Relaxed crystal structures

Hf3SnO8 (P-1), relaxed in r2SCAN:
{"group": "P-1", "cell": {"a": 5.127, "b": 5.378, "c": 10.218, "alpha": 90.4, "beta": 91.21, "gamma": 97.63}, "sites": [["Hf", "2i", 0.2263, 0.2913, 0.4835], ["Hf", "2i", 0.2275, 0.2913, 0.9812], ["Hf", "2i", 0.2217, 0.7885, 0.7665], ["Sn", "2i", 0.242, 0.805, 0.2638], ["O", "2i", 0.0384, 0.0445, 0.6251], ["O", "2i", 0.055, 0.0314, 0.1218], ["O", "2i", 0.0679, 0.5532, 0.6196], ["O", "2i", 0.0544, 0.5339, 0.133], ["O", "2i", 0.4305, 0.6287, 0.4033], ["O", "2i", 0.4294, 0.6371, 0.9091], ["O", "2i", 0.4439, 0.137, 0.344], ["O", "2i", 0.4281, 0.1357, 0.8445]]}

HfSi2O6 (C2/c), relaxed in r2SCAN:
{"group": "C2/c", "cell": {"a": 12.133, "b": 8.605, "c": 10.233, "beta": 118.14}, "sites": [["Hf", "4e", 0, 0.0429, 0.25], ["Hf", "4d", 0.25, 0.25, 0.5], ["Si", "8f", 0.9915, 0.2676, 0.5265], ["Si", "8f", 0.1938, 0.5153, 0.6942], ["O", "8f", 0.0539, 0.2326, 0.4164], ["O", "8f", 0.1954, 0.0773, 0.3264], ["O", "8f", 0.0203, 0.8897, 0.3989], ["O", "8f", 0.0845, 0.3868, 0.6529], ["O", "8f", 0.1434, 0.6519, 0.5697], ["O", "8f", 0.2367, 0.5864, 0.854]]}
